Relaxed crystal structures

CuGa2PN4 (I-42m), relaxed in r2SCAN:
{"group": "I-42m", "cell": {"a": 4.502, "c": 8.224}, "sites": [["P", "2a", 0, 0, 0], ["Cu", "2b", 0, 0, 0.5], ["Ga", "4d", 0, 0.5, 0.25], ["N", "8i", 0.21, 0.21, 0.118]]}

CuGaAlPN4 (I-4), relaxed in r2SCAN:
{"group": "I-4", "cell": {"a": 4.464, "c": 8.18}, "sites": [["P", "2a", 0, 0, 0], ["Cu", "2b", 0, 0, 0.5], ["Ga", "2c", 0, 0.5, 0.25], ["Al", "2d", 0, 0.5, 0.75], ["N", "8g", 0.2159, 0.2036, 0.1205]]}

CuGaAl2PN5 (P1), relaxed in r2SCAN:
{"group": "P1", "cell": {"a": 5.265, "b": 5.372, "c": 4.379, "alpha": 66.21, "beta": 65.09, "gamma": 81.14}, "sites": [["P", "1a", 0, 0, 0], ["Cu", "1a", 0.2074, 0.5981, 0.5989], ["Al", "1a", 0.3952, 0.1887, 0.2094], ["Ga", "1a", 0.6026, 0.7902, 0.8055], ["Al", "1a", 0.8056, 0.4023, 0.4133], ["N", "1a", 0.271, 0.9268, 0.1142], ["N", "1a", 0.5167, 0.4777, 0.7794], ["N", "1a", 0.7298, 0.1009, 0.3144], ["N", "1a", 0.8888, 0.7293, 1.0017], ["N", "1a", 0.0861, 0.2447, 0.5937]]}

CuScGaPN4 (I-4), relaxed in r2SCAN:
{"group": "I-4", "cell": {"a": 4.628, "c": 8.326}, "sites": [["P", "2a", 0, 0, 0], ["Cu", "2b", 0, 0, 0.5], ["Ga", "2c", 0, 0.5, 0.25], ["Sc", "2d", 0, 0.5, 0.75], ["N", "8g", 0.1916, 0.2217, 0.1135]]}

GaTiPN4 (I-4), relaxed in r2SCAN:
{"group": "I-4", "cell": {"a": 4.678, "c": 7.603}, "sites": [["P", "2a", 0, 0, 0], ["Ga", "2c", 0, 0.5, 0.25], ["Ti", "2d", 0, 0.5, 0.75], ["N", "8g", 0.2045, 0.2018, 0.1231]]}

CuGaAlPN4 (Pc), relaxed in r2SCAN:
{"group": "Pn", "cell": {"a": 6.292, "b": 5.173, "c": 5.043, "beta": 90.06}, "sites": [["P", "2a", 0, 0.8167, 0], ["Cu", "2a", 0.4988, 0.8351, 1.0112], ["Ga", "2a", 0.2503, 0.3216, 1.0015], ["Al", "2a", 0.75, 0.3207, 1.0008], ["N", "2a", 0.2117, 0.6753, 0.8726], ["N", "2a", 0.7876, 0.6656, 0.8857], ["N", "2a", 0.9943, 0.125, 0.9152], ["N", "2a", 0.5055, 0.2102, 0.8256]]}

CuGaAlPN4 (I-4), relaxed in r2SCAN:
{"group": "I-4", "cell": {"a": 4.304, "c": 8.765}, "sites": [["P", "2a", 0, 0, 0], ["Ga", "2b", 0, 0, 0.5], ["Al", "2c", 0, 0.5, 0.25], ["Cu", "2d", 0, 0.5, 0.75], ["N", "8g", 0.2016, 0.2382, 0.1112]]}
